Relaxed structures from a DFT study of these cases:
- the reaction Sc* + HCOOH(g) → Sc(HCOO)* + H* (on O) at a top Sc atom (originally bonded to 5 O) on bare bixbyite Sc2O3(111)
- a top Sc atom (originally bonded to 5 O) carrying 1 HCOO (the surface has 1 H on its O atoms) on bare bixbyite Sc2O3(111)

They can include metastable forms and reference structures, such as a clean host or a free molecule. Learned potentials proposed many of the starting structures, and made any amorphous part.

A slab (CH2O74Sc48), relaxed in r2SCAN+rVV10 with the first 34 atoms held:
125
Lattice="13.8763 0 0 6.9381 12.0172 0 0 0 27.5" pbc="T T F"
O 6.898 2.085 6
O 8.621 4.931 6
O 5.295 5.001 6
O 10.243 1.831 6.31
O 3.403 2.231 6.31
O 7.169 7.955 6.31
O 14.059 1.939 6.417
O 8.526 10.889 6.417
O 19.044 11.206 6.417
O 15.714 4.765 6.463
O 10.146 8.044 6.463
O 15.769 11.226 6.463
Sc 6.938 4.006 6.726
Sc 1.949 0.896 6.787
Sc 12.126 1.24 6.786
Sc 6.74 9.881 6.786
Sc 5.207 1.409 6.898
Sc 10.053 3.804 6.898
Sc 5.555 6.804 6.898
Sc 8.414 1.132 7.011
Sc 13.979 3.92 7.026
Sc 3.711 4.165 7.011
Sc 8.689 6.721 7.011
Sc 10.282 9.968 7.026
Sc 17.368 10.146 7.026
O 13.538 6.071 7.293
Sc 15.597 6.64 7.262
Sc 11.828 7.207 7.261
O 15.726 8.689 7.293
O 12.365 9.275 7.293
Sc 14.204 10.188 7.261
O 12.027 3.328 7.557
O 18.856 8.752 7.557
O 10.745 11.954 7.557
O 6.599 0.079 7.739
O 10.505 5.679 7.737
O 3.708 6.263 7.73
O 5.374 3.08 7.997
O 8.528 3.105 8.002
O 6.919 5.827 7.999
O 12.217 0.863 8.791
O 1.588 0.997 8.782
O 7.017 10.147 8.788
O 14.212 3.937 9.036
O 10.17 9.761 9.04
O 17.25 10.342 9.04
O 8.815 0.707 9.216
O 3.16 4.022 9.184
O 8.839 7.285 9.199
O 15.418 6.778 9.279
O 12.032 7.301 9.276
O 14.178 9.96 9.282
Sc 12.358 2.883 9.581
Sc 13.549 5.868 9.594
Sc 15.894 8.818 9.595
Sc 19.058 9.297 9.567
Sc 12.181 9.361 9.601
Sc 10.188 11.86 9.559
Sc 6.936 0.008 9.777
Sc 13.864 0.001 9.795
Sc 3.475 5.999 9.756
Sc 10.403 6.011 9.78
Sc 10.632 0.155 10.044
Sc 8.65 2.65 9.98
Sc 1.762 2.737 9.978
Sc 4.93 3.211 9.957
Sc 7.263 6.149 9.957
Sc 8.425 9.125 10.007
O 6.624 2.044 10.295
O 8.777 4.73 10.281
O 5.401 5.243 10.288
O 11.966 4.742 10.367
O 17.658 7.99 10.363
O 11.992 11.294 10.372
O 3.574 1.676 10.519
O 6.595 8.092 10.528
O 10.622 2.224 10.563
O 13.824 1.887 10.743
O 19.257 11.009 10.809
O 8.599 11.149 10.783
O 13.886 6.207 11.557
O 12.285 8.906 11.568
O 15.492 8.989 11.59
O 17.101 5.745 11.812
O 10.302 6.352 11.825
O 14.208 11.939 11.839
O 1.961 3.28 11.988
O 8.77 8.695 12.019
O 17.048 11.956 12.023
O 8.416 2.775 12.238
Sc 6.603 1.846 12.315
O 5.086 3.337 12.28
Sc 8.98 4.81 12.301
Sc 5.234 5.375 12.301
O 7.264 5.96 12.282
Sc 3.442 1.877 12.53
Sc 12.107 5.291 12.545
Sc 17.066 7.748 12.464
Sc 6.821 8.114 12.536
Sc 12.367 10.892 12.55
Sc 10.445 2.015 12.699
Sc 14.097 2.169 12.744
Sc 15.237 5.203 12.653
Sc 10.75 8.21 12.668
Sc 15.535 10.662 12.69
Sc 13.856 8.01 12.834
Sc 8.678 10.784 12.784
Sc 18.909 11.251 12.896
O 12.337 1.204 13.008
O 1.773 0.821 13.138
O 5.031 0.795 13.095
O 10.656 3.981 13.089
O 5.066 7.269 13.088
O 6.742 10.088 13.176
O 13.645 4.083 13.255
O 10.559 10.187 13.257
O 17.363 9.669 13.445
O 15.509 7.006 13.548
O 12.188 7.092 13.564
O 13.885 9.933 13.574
H 17.572 9.555 14.379
O 9.795 1.219 14.601
O 18.224 11.605 15.002
C 10.437 0.433 15.358
H 10.208 0.496 16.435

A slab (CH2O74Sc48), relaxed in r2SCAN+rVV10 with the first 34 atoms held:
125
Lattice="13.8763 0 0 6.9381 12.0172 0 0 0 27.5" pbc="T T F"
O 6.898 2.085 6
O 8.621 4.931 6
O 5.295 5.001 6
O 10.243 1.831 6.31
O 3.403 2.231 6.31
O 7.169 7.955 6.31
O 14.059 1.939 6.417
O 8.526 10.889 6.417
O 19.044 11.206 6.417
O 15.714 4.765 6.463
O 10.146 8.044 6.463
O 15.769 11.226 6.463
Sc 6.938 4.006 6.726
Sc 1.949 0.896 6.787
Sc 12.126 1.24 6.786
Sc 6.74 9.881 6.786
Sc 5.207 1.409 6.898
Sc 10.053 3.804 6.898
Sc 5.555 6.804 6.898
Sc 8.414 1.132 7.011
Sc 13.979 3.92 7.026
Sc 3.711 4.165 7.011
Sc 8.689 6.721 7.011
Sc 10.282 9.968 7.026
Sc 17.368 10.146 7.026
O 13.538 6.071 7.293
Sc 15.597 6.64 7.262
Sc 11.828 7.207 7.261
O 15.726 8.689 7.293
O 12.365 9.275 7.293
Sc 14.204 10.188 7.261
O 12.027 3.328 7.557
O 18.856 8.752 7.557
O 10.745 11.954 7.557
O 6.597 0.078 7.746
O 10.51 5.68 7.737
O 3.706 6.262 7.738
O 5.374 3.078 8
O 8.526 3.107 8
O 6.922 5.827 7.998
O 12.233 0.868 8.783
O 1.59 0.997 8.782
O 7.021 10.143 8.788
O 14.216 3.937 9.031
O 10.174 9.76 9.039
O 17.241 10.342 9.04
O 8.815 0.708 9.205
O 3.161 4.021 9.194
O 8.844 7.282 9.199
O 15.412 6.779 9.28
O 12.037 7.304 9.28
O 14.17 9.96 9.275
Sc 10.175 11.865 9.549
Sc 12.363 2.883 9.578
Sc 13.552 5.859 9.576
Sc 15.886 8.814 9.607
Sc 19.05 9.297 9.579
Sc 12.184 9.359 9.584
Sc 6.96 0 9.783
Sc 3.472 6.006 9.779
Sc 10.403 6.006 9.781
Sc 20.799 12.011 9.805
Sc 10.65 0.165 10.009
Sc 1.763 2.737 9.981
Sc 8.654 2.651 9.979
Sc 4.933 3.209 9.959
Sc 7.263 6.146 9.96
Sc 8.423 9.12 10.005
O 6.627 2.022 10.301
O 8.785 4.729 10.275
O 5.403 5.239 10.288
O 11.975 4.745 10.37
O 17.64 8.004 10.381
O 11.982 11.297 10.377
O 3.573 1.67 10.52
O 10.627 2.243 10.539
O 6.597 8.088 10.53
O 13.826 1.887 10.742
O 19.257 11.011 10.794
O 8.605 11.146 10.782
O 13.903 6.184 11.55
O 12.32 8.927 11.572
O 15.387 8.991 11.586
O 17.113 5.744 11.825
O 10.316 6.346 11.826
O 10.08 -0.001 11.946
O 14.185 11.883 11.87
O 1.966 3.273 11.99
O 8.792 8.689 12.012
O 8.411 2.775 12.223
Sc 6.615 1.829 12.316
O 5.096 3.32 12.283
Sc 8.982 4.798 12.296
Sc 5.231 5.369 12.304
O 7.278 5.951 12.27
Sc 3.432 1.885 12.527
Sc 12.107 5.262 12.545
Sc 17.109 7.836 12.53
Sc 6.83 8.099 12.542
Sc 12.318 10.936 12.46
Sc 10.46 1.99 12.69
Sc 14.071 2.143 12.749
Sc 15.27 5.189 12.66
Sc 13.883 7.916 12.725
Sc 10.766 8.206 12.653
Sc 15.719 10.668 12.663
Sc 8.677 10.778 12.78
Sc 18.874 11.145 12.922
O 12.32 1.19 13.003
O 1.774 0.812 13.136
O 5.018 0.781 13.096
O 10.656 3.971 13.096
O 5.099 7.24 13.102
O 17.412 9.726 13.19
O 6.771 10.074 13.166
O 13.654 4.075 13.251
O 10.584 10.183 13.255
O 15.497 7.01 13.546
O 12.213 7.094 13.548
O 13.899 9.925 13.738
O 9.694 1.093 14.517
H 13.744 9.877 14.686
O 18.245 11.627 15.011
C 10.403 0.399 15.321
H 10.166 0.514 16.393

A slab (CH2O74Sc48), relaxed in r2SCAN+rVV10 with the first 34 atoms held:
125
Lattice="13.8763 0 0 6.9381 12.0172 0 0 0 27.5" pbc="T T F"
O 6.898 2.085 6
O 8.621 4.931 6
O 5.295 5.001 6
O 10.243 1.831 6.31
O 3.403 2.231 6.31
O 7.169 7.955 6.31
O 14.059 1.939 6.417
O 8.526 10.889 6.417
O 19.044 11.206 6.417
O 15.714 4.765 6.463
O 10.146 8.044 6.463
O 15.769 11.226 6.463
Sc 6.938 4.006 6.726
Sc 1.949 0.896 6.787
Sc 12.126 1.24 6.786
Sc 6.74 9.881 6.786
Sc 5.207 1.409 6.898
Sc 10.053 3.804 6.898
Sc 5.555 6.804 6.898
Sc 8.414 1.132 7.011
Sc 13.979 3.92 7.026
Sc 3.711 4.165 7.011
Sc 8.689 6.721 7.011
Sc 10.282 9.968 7.026
Sc 17.368 10.146 7.026
O 13.538 6.071 7.293
Sc 15.597 6.64 7.262
Sc 11.828 7.207 7.261
O 15.726 8.689 7.293
O 12.365 9.275 7.293
Sc 14.204 10.188 7.261
O 12.027 3.328 7.557
O 18.856 8.752 7.557
O 10.745 11.954 7.557
O 6.596 0.075 7.737
O 10.509 5.68 7.74
O 3.707 6.26 7.742
O 5.37 3.082 7.999
O 8.525 3.109 7.998
O 6.918 5.827 8.001
O 12.226 0.869 8.787
O 1.587 0.994 8.781
O 7.02 10.146 8.786
O 14.215 3.939 9.035
O 10.169 9.758 9.035
O 17.241 10.341 9.041
O 8.813 0.712 9.203
O 3.155 4.02 9.196
O 8.842 7.283 9.201
O 15.418 6.772 9.275
O 12.044 7.302 9.278
O 14.178 9.957 9.279
Sc 12.356 2.882 9.58
Sc 13.559 5.867 9.591
Sc 15.889 8.807 9.584
Sc 19.06 9.31 9.569
Sc 12.178 9.368 9.578
Sc 10.185 11.856 9.558
Sc 6.944 0.007 9.783
Sc 3.465 5.994 9.773
Sc 10.405 6.011 9.784
Sc 20.79 12.012 9.807
Sc 10.633 0.165 10.04
Sc 1.759 2.722 9.967
Sc 8.652 2.651 9.977
Sc 4.931 3.206 9.96
Sc 7.262 6.147 9.961
Sc 8.421 9.123 10.003
O 6.622 2.039 10.294
O 8.785 4.733 10.273
O 5.389 5.243 10.296
O 11.989 4.755 10.385
O 17.669 7.995 10.362
O 11.99 11.287 10.371
O 3.572 1.669 10.519
O 10.625 2.246 10.541
O 6.597 8.093 10.529
O 13.823 1.887 10.743
O 19.249 11.012 10.798
O 8.601 11.145 10.782
O 13.952 6.192 11.579
O 12.265 8.899 11.556
O 15.419 8.882 11.561
O 10.308 6.349 11.826
O 14.203 11.926 11.837
O 17.077 5.78 11.852
O 10.067 0.002 11.983
O 1.959 3.273 11.981
O 8.778 8.687 12.013
O 8.412 2.784 12.224
Sc 6.62 1.827 12.314
O 5.077 3.327 12.282
Sc 8.982 4.798 12.297
Sc 5.233 5.367 12.305
O 7.268 5.945 12.271
Sc 17.178 7.879 12.435
Sc 3.45 1.861 12.528
Sc 12.102 5.277 12.548
Sc 6.834 8.113 12.54
Sc 12.385 10.899 12.546
Sc 15.25 5.115 12.624
Sc 10.453 1.991 12.701
Sc 13.784 8.054 12.721
Sc 10.727 8.21 12.675
Sc 15.617 10.605 12.666
Sc 14.063 2.121 12.753
Sc 8.672 10.781 12.783
Sc 18.832 11.148 12.929
O 12.32 1.184 13.009
O 1.771 0.817 13.137
O 5.033 0.787 13.102
O 10.663 3.983 13.091
O 5.099 7.246 13.097
O 17.385 9.703 13.179
O 6.754 10.074 13.165
O 13.659 4.065 13.271
O 10.563 10.183 13.254
O 12.197 7.093 13.549
O 13.902 9.894 13.548
O 15.514 7.005 13.726
O 9.748 1.23 14.583
H 15.546 7.178 14.672
O 18.18 11.62 14.997
C 10.398 0.447 15.346
H 10.169 0.523 16.423

A slab (CH2O74Sc48), relaxed in r2SCAN+rVV10 with the first 34 atoms held:
125
Lattice="13.8763 0 0 6.9381 12.0172 0 0 0 27.5" pbc="T T F"
O 6.898 2.085 6
O 8.621 4.931 6
O 5.295 5.001 6
O 10.243 1.831 6.31
O 3.403 2.231 6.31
O 7.169 7.955 6.31
O 14.059 1.939 6.417
O 8.526 10.889 6.417
O 19.044 11.206 6.417
O 15.714 4.765 6.463
O 10.146 8.044 6.463
O 15.769 11.226 6.463
Sc 6.938 4.006 6.726
Sc 1.949 0.896 6.787
Sc 12.126 1.24 6.786
Sc 6.74 9.881 6.786
Sc 5.207 1.409 6.898
Sc 10.053 3.804 6.898
Sc 5.555 6.804 6.898
Sc 8.414 1.132 7.011
Sc 13.979 3.92 7.026
Sc 3.711 4.165 7.011
Sc 8.689 6.721 7.011
Sc 10.282 9.968 7.026
Sc 17.368 10.146 7.026
O 13.538 6.071 7.293
Sc 15.597 6.64 7.262
Sc 11.828 7.207 7.261
O 15.726 8.689 7.293
O 12.365 9.275 7.293
Sc 14.204 10.188 7.261
O 12.027 3.328 7.557
O 18.856 8.752 7.557
O 10.745 11.954 7.557
O 6.598 0.081 7.738
O 10.508 5.679 7.729
O 3.706 6.259 7.736
O 5.369 3.081 8
O 8.527 3.111 8
O 6.92 5.827 7.999
O 12.228 0.87 8.787
O 1.593 1.008 8.787
O 7.02 10.144 8.786
O 14.209 3.93 9.036
O 10.172 9.761 9.039
O 17.244 10.345 9.044
O 8.818 0.715 9.206
O 3.155 4.021 9.202
O 8.842 7.284 9.191
O 15.414 6.767 9.283
O 12.042 7.296 9.278
O 14.177 9.964 9.275
Sc 12.353 2.874 9.568
Sc 13.562 5.858 9.586
Sc 15.891 8.809 9.602
Sc 19.049 9.301 9.58
Sc 12.188 9.365 9.599
Sc 10.191 11.86 9.561
Sc 6.948 0.006 9.784
Sc 3.48 6.009 9.769
Sc 10.395 6.014 9.753
Sc 20.795 12.001 9.794
Sc 10.637 0.162 10.045
Sc 8.656 2.65 9.976
Sc 1.758 2.739 9.989
Sc 4.934 3.211 9.961
Sc 7.262 6.149 9.96
Sc 8.424 9.124 10.002
O 6.629 2.046 10.3
O 8.787 4.734 10.275
O 5.405 5.239 10.291
O 11.963 4.75 10.356
O 17.661 7.99 10.362
O 11.993 11.296 10.37
O 3.562 1.685 10.54
O 10.631 2.247 10.542
O 6.602 8.09 10.529
O 13.824 1.875 10.753
O 19.255 11.017 10.801
O 8.601 11.144 10.781
O 13.906 6.088 11.593
O 12.295 8.9 11.566
O 15.412 8.92 11.558
O 17.11 5.738 11.823
O 10.318 6.359 11.808
O 14.214 11.936 11.838
O 10.084 0.024 11.998
O 15.765 3.276 12.044
O 8.79 8.686 12.012
O 8.427 2.793 12.239
Sc 6.627 1.826 12.318
O 5.079 3.326 12.29
Sc 8.984 4.793 12.294
Sc 5.249 5.371 12.307
O 7.288 5.945 12.271
Sc 3.467 1.881 12.541
Sc 12.041 5.367 12.454
Sc 17.117 7.854 12.52
Sc 6.824 8.11 12.544
Sc 12.41 10.888 12.55
Sc 10.469 1.995 12.701
Sc 14.122 2.032 12.738
Sc 15.342 5.254 12.674
Sc 10.758 8.233 12.671
Sc 15.627 10.613 12.677
Sc 13.882 8.025 12.835
Sc 8.687 10.749 12.777
Sc 18.834 11.139 12.936
O 12.345 1.208 13.04
O 1.785 0.79 13.141
O 5.035 0.789 13.097
O 10.712 4.003 13.084
O 5.105 7.232 13.096
O 17.404 9.718 13.169
O 6.764 10.072 13.167
O 10.578 10.184 13.263
O 13.667 4.053 13.536
O 15.527 7.016 13.571
O 12.19 7.078 13.552
O 13.915 9.917 13.567
H 13.23 4.042 14.395
O 9.785 1.277 14.602
O 18.184 11.633 14.996
C 10.417 0.47 15.355
H 10.188 0.536 16.433
